Relaxed structures: Fdd2 Au2O3(010) on C2/m SrBi2O4(100)

4 cells of Au2O3(010) on 3 of SrBi2O4(100), with [001] along [011]; the film is strained by +0.4% and −3.5% in the plane and +1.2% along its normal. The learned potential PET-MAD placed the film on the substrate, for up to three pairs of terminations. DFT then relaxed up to 6 Å on each side of the interface, with the rest of the substrate held and the rest of the film rigid, and the same atoms of each slab alone.

The interface (56 Au, 24 Bi, 132 O and 12 Sr atoms), relaxed in r2SCAN+rVV10:
224
Lattice="4.3374 6.0357 0 -8.6748 6.0357 0 0 0 53.76" pbc="T T F"
Bi -2.168 3.102 7.018
Bi 2.169 3.102 7.018
Bi -2.168 9.137 7.018
O -4.334 3.734 7.316
O 0.003 3.734 7.316
O -4.334 9.77 7.316
O -6.504 5.21 7.362
O -2.167 5.21 7.362
O 2.171 5.21 7.362
Bi -4.338 5.894 7.444
Bi -0.001 5.894 7.444
Bi -4.338 11.93 7.444
O -2.166 2.382 8.913
O -6.504 8.418 8.913
O -2.166 8.418 8.913
O -4.337 5.843 9.457
O 0.001 5.843 9.457
O -4.337 11.879 9.457
Sr -4.336 3.428 10.077
Sr 0.001 3.428 10.077
Sr -4.336 9.464 10.077
Sr -6.505 6.593 10.598
Sr -2.167 6.593 10.598
Sr 2.17 6.593 10.598
O -2.169 4.189 11.227
O 2.169 4.189 11.227
O -2.169 10.224 11.227
O 0 1.597 11.766
O -4.337 7.633 11.766
O 0 7.633 11.766
Bi -2.169 4.112 13.241
Bi 2.169 4.112 13.241
Bi -2.169 10.148 13.241
O -4.337 4.797 13.388
O 0 4.797 13.388
O -6.506 6.28 13.394
O -2.169 6.28 13.394
O 2.169 6.28 13.394
O -4.337 10.832 13.388
Bi 0 0.891 13.681
Bi -4.337 6.927 13.681
Bi 0 6.927 13.681
Bi -4.337 3.786 16.569
Bi 0 3.786 16.569
Bi -4.337 9.822 16.569
O -2.169 4.433 16.856
O 2.169 4.433 16.856
O -4.337 5.916 16.862
O 0 5.916 16.862
O -2.169 10.468 16.856
O -4.337 11.951 16.862
Bi -6.506 6.6 17.008
Bi -2.169 6.6 17.008
Bi 2.169 6.6 17.008
O -4.337 3.08 18.483
O 0 3.08 18.483
O -4.337 9.115 18.483
O -2.186 6.428 19.005
O 2.147 6.445 19.005
O -6.533 6.69 19.031
Sr 2.171 3.985 19.602
Sr -1.97 4.084 19.661
Sr -2.262 10.263 19.652
Sr -0.15 1.132 20.194
Sr -0.005 7.194 20.167
Sr -4.233 7.312 20.17
O 0.222 4.724 20.833
O -4.481 10.831 20.76
O -2.148 8.418 21.136
O -2.194 2.285 21.308
O -5.33 5.513 21.421
O -5.878 8.592 21.982
O -2.197 5.625 22.067
O -0.061 0.775 22.697
Bi -4.15 4.497 22.794
Bi -0.255 4.789 22.828
O 0.071 6.933 22.785
Bi -4.637 10.38 22.763
Bi -2.061 7.628 23.069
Bi -6.463 6.93 23.246
Bi -2.095 1.535 23.275
O 2.044 5.289 23.498
O -4.149 6.553 23.743
O -6.02 4.233 23.943
O -3.673 3.331 25.128
O -1.637 6.152 25.061
O -6.886 8.207 25.118
O -4.64 11.362 25.227
Au 2.144 4.783 25.512
Au -3.564 6.093 25.616
Au -1.28 9.237 25.616
Au -0.124 1.917 25.715
O 0.203 4.418 25.78
O -3.195 9.119 26.079
O -1.99 1.509 26.214
O -5.453 6.103 26.154
Au -0.442 6.126 26.651
Au -2.595 3.255 26.802
Au -5.779 7.926 26.762
Au -3.585 10.902 26.793
O -0.878 8.075 27.225
O 2.49 3.863 27.284
O -3.008 5.22 27.316
O 0.408 0.707 27.42
O 0.796 5.966 28.288
O -1.341 2.945 28.384
O -4.617 7.486 28.363
O -2.426 10.427 28.385
Au 1.206 4.05 28.827
Au -2.072 8.456 28.823
Au -0.933 0.977 28.879
Au -4.242 5.512 28.854
O -3.777 3.709 29.444
O -1.607 6.669 29.44
O -7.021 8.284 29.433
O -4.854 11.24 29.487
Au -1.92 3.907 30.035
Au -7.333 5.384 30.046
Au 0.246 6.92 29.999
Au -5.174 8.447 30.027
O 0.068 4.177 30.49
O -5.354 5.686 30.49
O 2.237 7.195 30.49
O -3.185 8.704 30.49
O -2.642 4.929 31.62
O -8.064 6.438 31.62
O -0.473 7.947 31.62
O -5.895 9.456 31.62
Au 0.779 3.133 32.083
Au -4.643 4.642 32.083
Au 2.947 6.151 32.083
Au -2.474 7.66 32.083
O -1.077 2.926 32.675
O 1.091 5.944 32.675
O -4.33 7.453 32.675
O -2.162 10.47 32.675
Au -1.522 4.733 33.28
Au -6.944 6.242 33.28
Au 0.647 7.751 33.28
Au -4.775 9.26 33.28
O 1.341 2.166 33.758
O -4.081 3.675 33.758
O 3.509 5.184 33.758
O -1.912 6.693 33.758
O -0.288 4.428 34.862
O -5.709 5.937 34.862
O 1.881 7.446 34.862
O -3.541 8.955 34.862
Au 0.101 2.467 35.339
Au -5.32 3.976 35.339
Au 2.27 5.485 35.339
Au -3.152 6.994 35.339
O -2.706 5.186 35.944
O -8.128 6.695 35.944
O -0.538 8.204 35.944
O -5.96 9.713 35.944
Au -3.018 2.375 36.537
Au -0.85 5.392 36.537
Au -6.271 6.901 36.537
Au -4.103 9.919 36.537
O -1.016 2.668 36.999
O 1.152 5.686 36.999
O -4.269 7.195 36.999
O -2.101 10.213 36.999
O -3.726 3.421 38.129
O -1.558 6.438 38.129
O -6.979 7.947 38.129
O -4.811 10.965 38.129
Au -0.306 1.624 38.591
Au 1.863 4.642 38.591
Au -3.559 6.151 38.591
Au -1.39 9.168 38.591
O 0.007 4.435 39.183
O -5.415 5.944 39.183
O 2.176 7.453 39.183
O -3.246 8.962 39.183
Au -2.607 3.224 39.789
Au -0.438 6.242 39.789
Au -5.86 7.751 39.789
Au -3.691 10.769 39.789
O 0.256 0.657 40.266
O 2.425 3.675 40.266
O -2.997 5.184 40.266
O -0.828 8.202 40.266
O -1.372 2.919 41.371
O 0.797 5.937 41.371
O -4.625 7.446 41.371
O -2.456 10.464 41.371
Au -0.982 0.963 41.852
Au 1.186 3.981 41.852
Au -4.235 5.49 41.852
Au -2.067 8.508 41.852
O -3.77 3.689 42.435
O -1.601 6.706 42.435
O -7.023 8.215 42.435
O -4.854 11.233 42.435
Au -1.917 3.914 43.033
Au -7.339 5.423 43.033
Au 0.251 6.932 43.033
Au -5.17 8.441 43.033
O 0.07 4.191 43.512
O -5.352 5.7 43.512
O 2.238 7.209 43.512
O -3.183 8.718 43.512
O -2.574 5.049 44.539
O -7.996 6.558 44.539
O -0.406 8.067 44.539
O -5.827 9.575 44.539
Au 0.926 3.284 45.169
Au -4.496 4.793 45.169
Au 3.095 6.302 45.169
Au -2.327 7.811 45.169
O -0.898 3.159 45.953
O -6.32 4.668 45.953
O 1.271 6.177 45.953
O -4.151 7.686 45.953
Au -1.231 5.072 46.21
Au -6.652 6.581 46.21
Au 0.938 8.09 46.21
Au -4.484 9.598 46.21
O -3.662 3.926 46.71
O -1.494 6.944 46.71
O -6.915 8.452 46.71
O -4.747 11.47 46.71

The strained slab of Fdd2 Au2O3(010) alone (56 Au and 84 O atoms), relaxed in r2SCAN+rVV10:
140
Lattice="4.3374 6.0357 0 -8.6748 6.0357 0 0 0 34.56" pbc="T T F"
O -3.677 3.88 6.529
O -1.508 6.898 6.53
O -6.93 8.407 6.53
O -4.761 11.424 6.529
Au -0.13 2.012 7.013
Au 2.039 5.029 7.011
Au -3.383 6.538 7.012
Au -1.214 9.556 7.012
O -2.039 1.678 7.343
O 0.129 4.696 7.341
O -5.292 6.205 7.342
O -3.124 9.222 7.342
Au -2.566 3.441 8.06
Au -0.397 6.458 8.06
Au -5.818 7.967 8.06
Au -3.65 10.985 8.059
O 0.335 0.786 8.697
O 2.505 3.804 8.697
O -2.917 5.313 8.698
O -0.749 8.33 8.697
O -1.383 2.977 9.688
O 0.786 5.994 9.688
O -4.636 7.503 9.688
O -2.467 10.521 9.688
Au -0.98 1.031 10.189
Au 1.189 4.048 10.189
Au -4.233 5.557 10.189
Au -2.064 8.575 10.189
O -3.795 3.755 10.798
O -1.627 6.773 10.798
O -7.049 8.282 10.799
O -4.88 11.3 10.798
Au -1.939 3.937 11.363
Au -7.361 5.446 11.363
Au 0.229 6.955 11.363
Au -5.192 8.464 11.363
O 0.044 4.207 11.829
O -5.378 5.715 11.829
O 2.212 7.224 11.829
O -3.209 8.733 11.829
O -2.666 4.959 12.959
O -8.088 6.468 12.959
O -0.497 7.977 12.959
O -5.919 9.486 12.959
Au 0.755 3.162 13.421
Au -4.667 4.671 13.421
Au 2.923 6.18 13.421
Au -2.498 7.689 13.421
O -1.101 2.955 14.013
O 1.067 5.973 14.013
O -4.355 7.482 14.013
O -2.186 10.5 14.013
Au -1.546 4.763 14.619
Au -6.968 6.272 14.619
Au 0.622 7.781 14.619
Au -4.799 9.29 14.619
O 1.317 2.196 15.096
O -4.105 3.705 15.096
O 3.485 5.214 15.096
O -1.937 6.723 15.096
O -0.312 4.457 16.201
O -5.734 5.966 16.201
O 1.857 7.475 16.201
O -3.565 8.984 16.201
Au 0.077 2.497 16.678
Au -5.344 4.006 16.678
Au 2.246 5.515 16.678
Au -3.176 7.024 16.678
O -2.731 5.215 17.283
O -8.152 6.724 17.283
O -0.562 8.233 17.283
O -5.984 9.742 17.283
Au -3.042 2.404 17.876
Au -0.874 5.422 17.876
Au -6.296 6.931 17.876
Au -4.127 9.949 17.876
O -1.04 2.698 18.337
O 1.128 5.715 18.337
O -4.294 7.224 18.337
O -2.125 10.242 18.337
O -3.75 3.45 19.468
O -1.582 6.468 19.468
O -7.003 7.977 19.468
O -4.835 10.995 19.468
Au -0.33 1.653 19.93
Au 1.839 4.671 19.93
Au -3.583 6.18 19.93
Au -1.414 9.198 19.93
O -0.017 4.464 20.522
O -5.439 5.973 20.522
O 2.151 7.482 20.522
O -3.27 8.991 20.522
Au -2.631 3.254 21.127
Au -0.462 6.272 21.127
Au -5.884 7.781 21.127
Au -3.715 10.799 21.127
O 0.232 0.687 21.605
O 2.401 3.705 21.605
O -3.021 5.214 21.605
O -0.852 8.232 21.605
O -1.396 2.949 22.709
O 0.773 5.966 22.709
O -4.649 7.475 22.709
O -2.481 10.493 22.709
Au -1.006 0.993 23.191
Au 1.162 4.01 23.191
Au -4.259 5.519 23.191
Au -2.091 8.537 23.191
O -3.794 3.718 23.774
O -1.625 6.736 23.774
O -7.047 8.245 23.774
O -4.878 11.263 23.774
Au -1.942 3.943 24.372
Au -7.363 5.452 24.372
Au 0.227 6.961 24.372
Au -5.194 8.47 24.372
O 0.045 4.221 24.851
O -5.376 5.729 24.851
O 2.214 7.238 24.851
O -3.208 8.747 24.851
O -2.598 5.078 25.877
O -8.02 6.587 25.877
O -0.43 8.096 25.877
O -5.851 9.605 25.877
Au 0.902 3.314 26.508
Au -4.52 4.823 26.508
Au 3.071 6.332 26.508
Au -2.351 7.84 26.508
O -0.922 3.188 27.292
O -6.344 4.697 27.292
O 1.247 6.206 27.292
O -4.175 7.715 27.292
Au -1.255 5.101 27.548
Au -6.676 6.61 27.548
Au 0.914 8.119 27.548
Au -4.508 9.628 27.548
O 1.735 2.446 28.049
O -3.687 3.955 28.049
O 3.904 5.464 28.049
O -1.518 6.973 28.049
